Relaxed point defects in Al3AgAu2O6 (Cmcm)

Each is one defect in a periodic cell, named by the atoms that it adds and removes. Nearby atoms may have rearranged, and its site needn't be the most stable one. Unless it was free, the lattice is the bulk crystal's, which may come from another functional.

Al in place of one O atom (Ag8Al25Au16O47, charge -3), loosely relaxed in r2SCAN:
96
Lattice="8.6794 -5.0141 0 8.6794 5.0141 0 0 0 12.236" pbc="T T T"
O 10.195 -0.885 0.711
O 5.894 1.621 0.711
O 10.188 4.086 0.682
O 8.711 -3.409 0.817
O 4.349 -0.892 0.769
O 13.091 -0.901 0.821
O 7.23 -0.859 0.918
O 8.714 1.602 0.854
O 11.592 1.638 0.909
O 5.833 -3.369 0.952
O 7.265 4.146 0.95
Al 3.196 1.084 1.837
Au 5.8 -3.311 3.044
Ag 8.576 -3.104 3.036
Au 15.923 -0.754 3.043
Au 7.062 -0.674 3.036
Ag 13.072 -0.694 3.027
Au 9.722 -0.402 2.973
Au 11.48 1.717 3.037
Ag 8.516 1.909 3.023
Ag 4.272 -0.995 3.079
Au 1.659 -0.222 3.18
Au 5.123 1.595 3.195
Au 11.151 -2.454 3.44
O 5.789 -3.324 5.128
O 15.883 -0.812 5.134
O 7.196 -0.81 5.154
O 8.668 1.664 5.198
O 11.541 1.698 5.159
O 8.663 -3.357 5.289
O 4.334 -0.85 5.291
O 13.013 -0.85 5.277
O 5.829 1.693 5.325
O 10.097 4.174 5.331
O 10.166 -0.846 5.383
O 11.55 -3.336 5.473
Al 4.327 -2.493 6.115
Al 7.247 -2.508 6.119
Al 5.771 0.012 6.144
Al 8.701 -0.007 6.114
Al 14.425 0.002 6.115
Al 17.34 -0.002 6.144
Al 7.242 2.496 6.129
Al 10.081 2.525 6.12
Al 10.095 -2.496 6.244
Al 2.889 -0.004 6.179
Al 11.584 0.007 6.153
Al 4.349 2.495 6.205
O 13.019 0.894 7.018
O 5.817 -1.702 7.08
O 8.615 -1.654 7.077
O 14.493 -1.642 7.112
O 4.376 0.802 7.116
O 7.268 0.799 7.099
O 15.848 0.816 7.081
O 10.134 0.897 7.104
O 8.608 3.342 7.051
O 11.561 3.317 7.096
O 10.06 -4.195 7.178
O 11.605 -1.622 7.214
Au 7.284 0.783 9.138
Au 10.16 0.826 9.15
Au 5.839 3.332 9.147
Ag 8.697 3.319 9.149
Au 11.608 3.285 9.109
Au 5.824 -1.721 9.156
Ag 8.699 -1.693 9.162
Au 11.619 -1.704 9.222
Au 1.441 0.815 9.179
Ag 4.391 0.799 9.153
Ag 13.04 0.801 9.158
Au 15.904 0.805 9.165
O 11.634 3.201 11.134
O 5.843 -1.749 11.237
O 7.314 0.732 11.178
O 1.503 0.833 11.202
O 4.352 0.777 11.207
O 10.193 0.816 11.199
O 5.875 3.342 11.19
O 8.653 3.291 11.246
O 11.655 -1.807 11.254
O 8.656 -1.716 11.253
O 13.069 0.808 11.301
O 15.92 0.774 11.252
Al 2.909 -0.158 11.948
Al 10.109 -2.528 12.142
Al 4.475 2.458 12.117
Al 7.285 -2.558 12.203
Al 8.737 -0.061 12.173
Al 11.641 -0.065 12.204
Al 5.816 -0.036 12.166
Al 14.494 -0.047 12.203
Al 7.295 2.436 12.167
Al 10.129 2.446 12.17
Al 13.054 2.445 12.194
Al 8.732 4.943 12.217

Al in place of one O atom (Ag8Al25Au16O47, charge +2, atomic moments summing to 0.8 μB), loosely relaxed in r2SCAN:
96
Lattice="8.6794 -5.0141 0 8.6794 5.0141 0 0 0 12.236" pbc="T T T"
Al 8.667 -5.004 0.017
Al 5.74 -0.004 0.027
Al 7.261 2.522 0.007
O 10.183 -0.85 0.741
O 8.67 -3.317 0.872
O 4.317 -0.903 0.919
O 12.875 -0.87 0.923
O 8.672 1.638 0.897
O 11.532 1.631 0.903
O 7.193 -0.821 0.966
O 15.887 -0.801 0.983
O 5.799 1.71 0.981
O 14.462 1.666 0.969
O 10.134 4.158 0.974
Al 11.409 -1.281 1.944
Au 2.923 1.425 2.309
Au 11.562 1.579 3.03
Au 5.844 -3.304 3.064
Ag 8.81 -3.269 3.066
Ag 4.319 -0.895 3.071
Au 1.49 -0.845 3.069
Au 7.161 -0.809 3.054
Au 16.002 -0.769 3.062
Au 5.738 1.683 3.085
Ag 8.591 1.778 3.058
Ag 13.336 -0.748 3.262
Au 9.776 -0.6 3.415
O 5.825 -3.35 5.135
O 1.485 -0.835 5.122
O 7.239 -0.839 5.14
O 5.819 1.668 5.146
O 11.578 1.651 5.14
O 7.239 4.18 5.134
O 8.702 -3.374 5.21
O 11.571 -3.341 5.207
O 4.368 -0.864 5.184
O 8.705 1.617 5.21
O 13.025 -0.877 5.314
O 10.192 -0.852 5.411
Al 4.357 -2.507 6.102
Al 7.273 -2.53 6.115
Al 0.02 -0.011 6.118
Al 2.944 0.03 6.087
Al 5.785 -0.018 6.123
Al 4.326 2.455 6.13
Al 7.278 2.488 6.117
Al 10.132 2.507 6.102
Al 10.156 -2.562 6.153
Al 8.701 -0.015 6.218
Al 11.627 -0.007 6.208
Al 14.468 -0.021 6.163
O 4.39 0.814 7.042
O 13.052 0.877 7.032
O 8.701 3.351 7
O 2.9 -1.675 7.05
O 5.819 -1.696 7.072
O 8.656 -1.697 7.055
O 1.457 0.785 7.108
O 7.238 0.812 7.094
O 15.911 0.806 7.084
O 10.165 0.872 7.12
O 5.848 3.306 7.093
O 11.608 -1.701 7.176
Ag 8.666 -1.675 9.141
Au 10.117 0.846 9.144
Ag 13.039 0.827 9.148
Au 11.574 3.323 9.128
Au 5.785 -1.685 9.163
Au 11.596 -1.732 9.191
Au 1.464 0.799 9.186
Ag 4.345 0.805 9.201
Au 7.206 0.83 9.177
Au 15.922 0.827 9.166
Au 5.811 3.336 9.167
Ag 8.681 3.342 9.16
O 10.078 0.855 11.195
O 11.542 3.284 11.24
O 7.223 -4.172 11.264
O 11.579 -1.768 11.268
O 5.757 -1.673 11.273
O 8.575 -1.614 11.262
O 14.484 -1.635 11.295
O 1.508 0.833 11.333
O 13.048 0.83 11.298
O 7.157 0.852 11.274
O 8.668 3.384 11.341
O 4.257 0.865 11.437
Al 9.962 -2.485 12.024
Al 11.551 0.06 11.967
Al 7.201 -2.496 12.223
Al 2.896 -0.135 12.179
Al 8.617 0.026 12.19
Al 14.477 0.034 12.217
Al 4.43 2.52 12.153
Al 10.076 2.495 12.22
Al 13.006 2.481 12.228

Al in place of one Ag atom (Ag7Al25Au16O48, charge +2), loosely relaxed in r2SCAN:
96
Lattice="8.6794 -5.0141 0 8.6794 5.0141 0 0 0 12.236" pbc="T T T"
Al 7.234 -2.5 0.029
Al 10.125 -2.5 0.031
Al 2.908 0.001 0.005
Al 8.681 -0.01 0.005
Al 14.452 -0.001 0.004
Al 8.68 4.994 0.028
O 4.334 -0.856 0.924
O 13.026 -0.856 0.921
O 8.68 1.64 0.917
O 5.806 -3.333 0.993
O 11.553 -3.332 0.994
O 1.458 -0.83 0.989
O 7.21 -0.831 0.989
O 10.149 -0.83 0.989
O 15.901 -0.831 0.989
O 5.8 1.678 0.982
O 11.559 1.678 0.982
O 8.68 -3.366 1.191
Al 8.679 -3.371 3.055
Au 5.857 -3.331 3.056
Au 11.497 -3.33 3.056
Au 7.242 -0.872 3.054
Au 10.118 -0.87 3.056
Au 1.437 -0.783 3.055
Ag 4.34 -0.834 3.056
Ag 13.019 -0.834 3.056
Au 15.921 -0.789 3.055
Au 5.79 1.679 3.056
Ag 8.68 1.67 3.057
Au 11.568 1.681 3.056
O 8.681 -3.365 4.92
O 5.805 -3.332 5.117
O 11.554 -3.331 5.119
O 1.458 -0.83 5.121
O 7.21 -0.83 5.121
O 10.15 -0.829 5.122
O 15.901 -0.83 5.122
O 5.801 1.679 5.13
O 11.559 1.68 5.13
O 4.334 -0.854 5.188
O 13.026 -0.855 5.19
O 8.68 1.64 5.197
Al 4.333 -2.501 6.114
Al 7.233 -2.499 6.081
Al 10.124 -2.499 6.08
Al 13.027 -2.5 6.115
Al 2.907 0 6.107
Al 5.757 0 6.114
Al 8.68 -0.011 6.106
Al 11.603 0 6.114
Al 14.452 0 6.107
Al 7.259 2.496 6.115
Al 10.101 2.496 6.115
Al 8.68 4.993 6.083
O 8.679 -1.709 6.943
O 7.261 -4.164 7.015
O 10.099 -4.164 7.015
O 4.326 0.86 7.003
O 13.033 0.861 7.005
O 8.68 3.359 7.005
O 5.798 -1.681 7.071
O 11.56 -1.682 7.069
O 7.217 0.811 7.073
O 10.143 0.812 7.073
O 5.814 3.339 7.074
O 11.547 3.34 7.074
Au 7.242 -4.175 9.173
Au 10.117 -4.175 9.173
Au 5.797 -1.682 9.174
Ag 8.68 -1.675 9.174
Au 11.563 -1.685 9.173
Ag 4.331 0.834 9.172
Au 7.218 0.82 9.174
Au 10.14 0.822 9.174
Ag 13.029 0.834 9.173
Au 5.804 3.342 9.174
Ag 8.68 3.337 9.174
Au 11.554 3.338 9.174
O 7.26 -4.165 11.331
O 10.1 -4.165 11.331
O 5.798 -1.681 11.278
O 11.561 -1.682 11.277
O 7.217 0.811 11.275
O 10.143 0.812 11.274
O 4.327 0.859 11.341
O 13.033 0.86 11.342
O 5.813 3.338 11.274
O 11.547 3.341 11.274
O 8.68 3.359 11.343
O 8.68 -1.708 11.404
Al 4.333 -2.502 12.233
Al 13.025 -2.502 12.233
Al 5.756 0 12.234
Al 11.603 -0.001 12.234
Al 7.259 2.495 12.233
Al 10.101 2.495 12.233

Al in place of one Ag atom (Ag7Al25Au16O48, charge +1, atomic moments summing to 0.7 μB), loosely relaxed in r2SCAN:
96
Lattice="8.6794 -5.0141 0 8.6794 5.0141 0 0 0 12.236" pbc="T T T"
Al 7.245 -2.506 0.023
Al 10.114 -2.506 0.024
Al 2.911 0 -0.001
Al 8.68 -0.01 0.002
Al 14.448 -0.001 0
Al 8.679 5.004 0.022
O 4.337 -0.857 0.908
O 13.023 -0.857 0.908
O 8.68 1.643 0.91
O 5.802 -3.333 0.972
O 11.558 -3.334 0.973
O 1.462 -0.831 0.974
O 7.209 -0.829 0.973
O 10.15 -0.829 0.973
O 15.897 -0.831 0.974
O 5.803 1.678 0.975
O 11.556 1.678 0.975
O 8.68 -3.368 1.108
Al 8.68 -3.354 3.057
Au 5.853 -3.331 3.056
Au 11.506 -3.336 3.056
Au 7.249 -0.874 3.055
Au 10.11 -0.872 3.056
Au 1.44 -0.778 3.055
Ag 4.341 -0.834 3.056
Ag 13.018 -0.834 3.056
Au 15.92 -0.781 3.055
Au 5.803 1.681 3.056
Ag 8.68 1.67 3.056
Au 11.556 1.679 3.056
O 8.68 -3.368 5.004
O 5.801 -3.333 5.138
O 11.558 -3.333 5.139
O 1.463 -0.83 5.136
O 7.209 -0.828 5.138
O 10.15 -0.828 5.138
O 15.897 -0.83 5.137
O 5.803 1.68 5.136
O 11.557 1.68 5.136
O 4.336 -0.856 5.204
O 13.023 -0.856 5.203
O 8.68 1.644 5.202
Al 4.337 -2.504 6.117
Al 7.244 -2.505 6.088
Al 10.115 -2.505 6.088
Al 2.911 0 6.112
Al 5.761 -0.001 6.116
Al 8.68 -0.009 6.109
Al 11.599 -0.001 6.115
Al 14.448 0 6.112
Al 4.344 2.51 6.117
Al 7.257 2.501 6.115
Al 10.102 2.501 6.115
Al 8.68 5.004 6.089
O 7.249 -4.171 7.039
O 10.111 -4.171 7.04
O 8.679 -1.694 6.969
O 4.334 0.858 7.014
O 13.025 0.857 7.014
O 8.68 3.361 7.01
O 5.802 -1.683 7.078
O 11.557 -1.683 7.077
O 7.219 0.818 7.078
O 10.141 0.818 7.078
O 5.809 3.336 7.08
O 11.551 3.336 7.08
Au 5.799 -1.683 9.174
Ag 8.68 -1.677 9.174
Au 11.561 -1.685 9.174
Au 1.443 0.834 9.174
Ag 4.333 0.831 9.173
Au 7.221 0.821 9.174
Au 10.139 0.824 9.174
Ag 13.027 0.832 9.173
Au 15.915 0.832 9.173
Au 5.8 3.338 9.174
Ag 8.679 3.338 9.173
Au 11.558 3.337 9.174
O 7.249 -4.172 11.307
O 10.11 -4.172 11.308
O 5.802 -1.683 11.269
O 11.558 -1.683 11.27
O 7.218 0.817 11.269
O 10.141 0.817 11.269
O 4.334 0.857 11.332
O 13.025 0.857 11.333
O 5.809 3.336 11.268
O 11.55 3.336 11.268
O 8.68 3.361 11.338
O 8.68 -1.694 11.378
Al 4.336 -2.505 12.231
Al 5.76 -0.002 12.231
Al 11.599 -0.002 12.232
Al 4.343 2.509 12.231
Al 7.257 2.5 12.233
Al 10.102 2.5 12.233

Al in place of one Au atom (Ag8Al25Au15O48, charge +2), loosely relaxed in r2SCAN:
96
Lattice="8.6794 -5.0141 0 8.6794 5.0141 0 0 0 12.236" pbc="T T T"
Al 7.248 -2.506 0
Al 10.097 -2.509 0.019
Al 13.022 -2.5 0.02
Al 0.003 0.001 0.004
Al 2.914 -0.013 0.022
Al 5.754 -0.004 0.004
Al 8.67 -0.002 0
Al 11.596 -0.006 0.002
Al 7.258 2.51 0.001
Al 10.107 2.495 -0.001
O 8.679 -3.363 0.939
O 4.337 -0.867 0.933
O 13.022 -0.857 0.932
O 8.676 1.645 0.926
O 5.805 -3.338 0.976
O 1.471 -0.819 0.997
O 7.211 -0.823 0.985
O 10.147 -0.846 0.998
O 15.9 -0.832 0.984
O 5.784 1.681 1.004
O 11.55 1.672 0.979
O 11.556 -3.336 1.195
Au 5.81 -3.334 3.054
Ag 8.707 -3.344 3.055
Al 11.572 -3.323 3.053
Au 10.19 -0.925 3.054
Ag 4.338 -0.834 3.055
Au 7.223 -0.814 3.054
Ag 13.019 -0.837 3.056
Au 1.51 -0.728 3.054
Au 5.673 1.684 3.055
Ag 8.657 1.666 3.055
Au 11.536 1.675 3.054
Au 7.228 4.171 3.054
O 11.557 -3.336 4.911
O 5.806 -3.336 5.132
O 1.472 -0.817 5.111
O 7.213 -0.822 5.122
O 10.147 -0.844 5.11
O 15.901 -0.831 5.124
O 5.785 1.683 5.105
O 11.551 1.674 5.129
O 8.68 -3.362 5.17
O 4.338 -0.865 5.178
O 13.023 -0.855 5.178
O 8.677 1.647 5.183
Al 7.248 -2.505 6.108
Al 10.099 -2.507 6.089
Al 13.024 -2.499 6.089
Al 0.004 0.002 6.105
Al 2.915 -0.01 6.085
Al 5.756 -0.002 6.105
Al 8.67 -0.001 6.109
Al 11.596 -0.005 6.106
Al 14.451 0.001 6.11
Al 7.259 2.511 6.109
Al 10.108 2.497 6.109
Al 13.017 2.499 6.111
O 8.679 -1.654 6.994
O 11.557 -1.71 7.031
O 1.487 0.841 7.03
O 13.019 0.845 7.005
O 4.309 0.871 6.957
O 8.692 3.365 6.996
O 5.795 -1.675 7.071
O 7.202 0.834 7.063
O 10.137 0.809 7.067
O 15.91 0.828 7.069
O 5.803 3.331 7.065
O 11.555 3.333 7.065
Au 5.794 -1.678 9.173
Ag 8.678 -1.677 9.172
Au 11.565 -1.703 9.172
Au 1.47 0.833 9.172
Ag 4.337 0.828 9.172
Au 7.214 0.831 9.173
Au 10.137 0.811 9.172
Ag 13.02 0.827 9.172
Au 15.909 0.825 9.172
Au 5.796 3.332 9.173
Ag 8.684 3.337 9.172
Au 11.558 3.331 9.172
O 5.794 -1.676 11.274
O 8.678 -1.655 11.349
O 11.556 -1.711 11.313
O 1.486 0.84 11.316
O 7.2 0.833 11.283
O 10.137 0.808 11.279
O 13.018 0.844 11.338
O 15.909 0.827 11.275
O 5.802 3.331 11.281
O 11.555 3.331 11.279
O 8.691 3.364 11.348
O 4.308 0.87 11.387
Al 14.449 0 12.235
Al 13.017 2.498 12.234

Al in place of one Au atom (Ag8Al25Au15O48, charge +1, atomic moments summing to 0.7 μB), loosely relaxed in r2SCAN:
96
Lattice="8.6794 -5.0141 0 8.6794 5.0141 0 0 0 12.236" pbc="T T T"
Al 10.107 -2.513 0.014
Al 13.015 -2.508 0.014
Al 2.912 -0.001 0.015
O 8.677 -3.367 0.919
O 4.34 -0.864 0.915
O 13.021 -0.855 0.916
O 8.678 1.647 0.918
O 5.804 -3.337 0.973
O 1.466 -0.823 0.978
O 7.215 -0.826 0.977
O 10.146 -0.839 0.978
O 15.898 -0.833 0.976
O 5.793 1.679 0.974
O 11.551 1.675 0.974
O 11.553 -3.335 1.11
Au 5.801 -3.336 3.054
Ag 8.713 -3.343 3.054
Al 11.581 -3.334 3.055
Au 10.185 -0.92 3.054
Ag 4.33 -0.82 3.055
Au 7.224 -0.811 3.054
Ag 13.012 -0.848 3.055
Au 1.506 -0.733 3.054
Au 5.673 1.68 3.054
Ag 8.667 1.67 3.055
Au 11.543 1.677 3.054
Au 7.226 4.169 3.054
O 11.554 -3.334 5
O 5.804 -3.336 5.135
O 1.466 -0.822 5.131
O 7.215 -0.824 5.131
O 10.146 -0.837 5.13
O 15.898 -0.831 5.132
O 5.794 1.68 5.135
O 11.552 1.676 5.134
O 8.677 -3.365 5.189
O 4.34 -0.863 5.194
O 13.021 -0.854 5.193
O 8.679 1.648 5.191
Al 7.253 -2.508 6.11
Al 10.107 -2.512 6.095
Al 13.016 -2.507 6.095
Al 0.001 0 6.11
Al 2.913 -0.001 6.093
Al 5.76 -0.001 6.111
Al 8.677 -0.003 6.11
Al 11.594 -0.004 6.11
Al 14.446 -0.001 6.112
Al 7.253 2.507 6.111
Al 10.106 2.503 6.111
Al 13.017 2.503 6.112
O 8.68 -1.655 7.004
O 4.319 0.863 6.984
O 13.018 0.852 7.009
O 8.683 3.362 7.005
O 5.801 -1.679 7.075
O 11.557 -1.7 7.054
O 1.476 0.835 7.053
O 7.212 0.827 7.072
O 10.14 0.818 7.072
O 15.901 0.825 7.074
O 5.801 3.332 7.073
O 11.555 3.333 7.073
Au 5.796 -1.681 9.172
Ag 8.68 -1.678 9.172
Au 11.566 -1.69 9.172
Au 1.463 0.827 9.172
Ag 4.337 0.828 9.172
Au 7.218 0.825 9.172
Au 10.138 0.821 9.172
Ag 13.019 0.828 9.172
Au 15.906 0.823 9.172
Au 5.795 3.334 9.172
Ag 8.682 3.337 9.172
Au 11.559 3.33 9.172
O 5.8 -1.68 11.27
O 8.68 -1.656 11.34
O 11.557 -1.7 11.291
O 1.476 0.834 11.291
O 7.212 0.827 11.272
O 10.139 0.818 11.272
O 15.901 0.825 11.27
O 13.018 0.851 11.335
O 5.8 3.332 11.271
O 11.555 3.332 11.272
O 8.683 3.361 11.339
O 4.318 0.862 11.359
Al 7.252 -2.509 12.234
Al 0.001 -0.002 12.235
Al 5.759 -0.002 12.234
Al 8.676 -0.004 12.234
Al 11.594 -0.005 12.234
Al 14.446 -0.002 12.232
Al 7.253 2.506 12.234
Al 10.106 2.502 12.234
Al 13.017 2.503 12.233

Au in place of one O atom (Ag8Al24Au17O47, charge +1), loosely relaxed in r2SCAN:
96
Lattice="8.6794 -5.0141 0 8.6794 5.0141 0 0 0 12.236" pbc="T T T"
O 4.344 -0.888 0.881
O 13.043 -0.889 0.884
O 7.185 -0.808 0.928
O 10.2 -0.817 0.94
O 8.693 1.604 0.878
O 11.581 1.646 0.938
O 2.937 1.654 0.941
O 5.801 1.653 0.934
O 7.216 4.086 0.908
O 10.177 4.078 0.904
O 14.463 1.655 0.961
Au 8.808 -3.67 1.587
Au 1.436 -0.821 3.038
Ag 4.275 -0.802 3.037
Ag 13.039 -0.788 3.036
Au 15.926 -0.79 3.033
Au 10.207 -0.727 3.03
Au 7.054 -0.571 3.003
Ag 8.686 1.721 3.031
Au 11.59 1.713 3.026
Au 5.721 1.781 3.024
Au 5.798 -3.301 3.066
Au 11.503 -3.31 3.058
Ag 8.422 -2.539 3.697
O 1.452 -0.81 5.141
O 10.127 -0.815 5.142
O 15.893 -0.797 5.14
O 5.776 1.714 5.108
O 11.555 1.696 5.109
O 5.821 -3.315 5.167
O 11.518 -3.321 5.153
O 4.335 -0.847 5.19
O 7.194 -0.782 5.151
O 13.003 -0.842 5.185
O 8.669 1.668 5.177
O 8.689 -3.406 5.471
Al 4.33 -2.498 6.096
Al 13.007 -2.495 6.089
Al 2.912 0.003 6.107
Al 5.753 0.022 6.096
Al 8.664 0.029 6.108
Al 11.582 0.017 6.091
Al 14.427 0.004 6.11
Al 7.235 2.519 6.079
Al 10.103 2.512 6.081
Al 10.116 -2.505 6.218
Al 8.675 4.978 6.176
Al 7.228 -2.512 6.264
O 4.339 0.87 6.99
O 12.998 0.866 6.996
O 8.67 3.342 6.998
O 5.779 -1.661 7.093
O 11.558 -1.662 7.077
O 8.667 -1.589 7.062
O 1.508 0.794 7.142
O 10.137 0.846 7.054
O 15.84 0.796 7.149
O 7.198 0.859 7.06
O 5.786 3.338 7.055
O 11.553 3.33 7.056
Au 11.58 -1.687 9.15
Ag 4.343 0.819 9.139
Au 7.225 0.811 9.144
Au 10.138 0.806 9.143
Ag 13.022 0.82 9.148
Au 5.793 3.317 9.139
Ag 8.683 3.302 9.111
Au 11.571 3.311 9.139
Au 5.786 -1.687 9.167
Ag 8.682 -1.688 9.225
Au 1.469 0.804 9.197
Au 15.898 0.807 9.211
O 5.792 -1.709 11.245
O 11.608 -1.695 11.23
O 7.226 0.773 11.231
O 10.161 0.766 11.235
O 8.693 3.223 11.242
O 5.821 3.299 11.225
O 11.569 3.292 11.224
O 1.443 0.802 11.284
O 4.338 0.822 11.293
O 13.054 0.825 11.305
O 15.945 0.808 11.301
O 8.694 -1.752 11.41
Al 8.686 4.818 12.029
Al 7.186 -2.499 12.219
Al 10.225 -2.484 12.171
Al 2.932 -0.047 12.219
Al 5.753 -0.022 12.193
Al 8.694 -0.039 12.233
Al 11.636 -0.017 12.206
Al 14.459 -0.044 12.23
Al 7.253 2.426 12.2
Al 10.134 2.423 12.196
Al 4.38 2.477 12.201
Al 13.015 2.476 12.207

Au in place of one O atom (Ag8Al24Au17O47, charge -1), loosely relaxed in r2SCAN:
96
Lattice="8.6794 -5.0141 0 8.6794 5.0141 0 0 0 12.236" pbc="T T T"
O 4.331 -0.839 0.768
O 5.786 -3.293 0.935
O 8.599 -3.313 0.866
O 7.19 -0.779 0.941
O 13.03 -0.758 0.859
O 15.88 -0.779 0.94
O 10.085 -0.697 0.934
O 5.832 1.74 0.872
O 8.65 1.705 0.869
O 11.542 1.727 0.942
O 10.098 4.186 0.914
Au 11.478 -3.208 1.547
Ag 8.83 -3.348 3.044
Ag 4.521 -1.128 2.96
Ag 12.986 -0.994 3.048
Au 7.268 -0.829 3.037
Au 10.149 -0.848 3.04
Au 11.568 1.65 3.039
Au 14.535 1.582 3.026
Au 5.869 1.671 3.021
Ag 8.702 1.689 3.032
Au 7.255 4.175 3.039
Au 1.489 -0.834 3.051
Au 3.401 1.018 3.764
O 5.815 -3.339 5.114
O 7.231 -0.827 5.128
O 15.895 -0.825 5.135
O 11.561 1.694 5.133
O 8.704 -3.357 5.224
O 13.013 -0.865 5.236
O 1.46 -0.82 5.206
O 10.152 -0.827 5.15
O 5.815 1.689 5.222
O 8.681 1.656 5.189
O 4.339 -0.838 5.315
O 11.522 -3.268 5.603
Al 4.348 -2.493 6.106
Al 7.26 -2.51 6.086
Al 5.782 0.005 6.139
Al 8.688 0.015 6.09
Al 11.597 0.024 6.111
Al 14.442 0.01 6.09
Al 7.254 2.503 6.105
Al 10.094 2.519 6.101
Al 8.67 5.009 6.119
Al 10.073 -2.472 6.215
Al 13.029 -2.475 6.246
Al 2.905 0.005 6.295
O 8.659 -1.625 7.018
O 13.032 0.889 6.993
O 8.652 3.347 7.013
O 5.84 -1.7 7.071
O 14.497 -1.647 7.098
O 4.42 0.836 7.14
O 7.252 0.819 7.078
O 15.881 0.832 7.056
O 10.135 0.856 7.056
O 11.542 3.314 7.113
O 11.546 -1.542 7.176
O 1.364 0.785 7.185
Au 7.207 -4.161 9.146
Au 5.8 -1.662 9.146
Au 10.113 0.87 9.147
Ag 13.012 0.872 9.142
Au 10.08 -4.177 9.212
Ag 8.668 -1.646 9.153
Au 11.551 -1.588 9.2
Au 14.473 -1.638 9.159
Au 7.229 0.846 9.152
Ag 4.329 0.867 9.215
Au 11.55 3.343 9.167
Ag 8.659 3.359 9.154
O 7.195 -4.139 11.235
O 5.803 -1.643 11.22
O 11.53 -1.596 11.238
O 14.485 -1.599 11.224
O 7.203 0.868 11.226
O 10.116 0.884 11.238
O 11.513 3.346 11.221
O 10.108 -4.142 11.254
O 8.628 -1.579 11.293
O 4.302 0.932 11.301
O 13.001 0.914 11.293
O 8.648 3.411 11.296
Al 10.024 -2.416 12.118
Al 13.05 -2.399 12.131
Al 2.887 -0.018 12.143
Al 8.652 -4.971 12.227
Al 4.324 -2.471 12.184
Al 7.215 -2.455 12.21
Al 5.743 0.058 12.203
Al 8.644 0.069 12.214
Al 11.571 0.066 12.224
Al 14.438 0.071 12.205
Al 10.069 2.542 12.209
Al 7.245 2.56 12.202
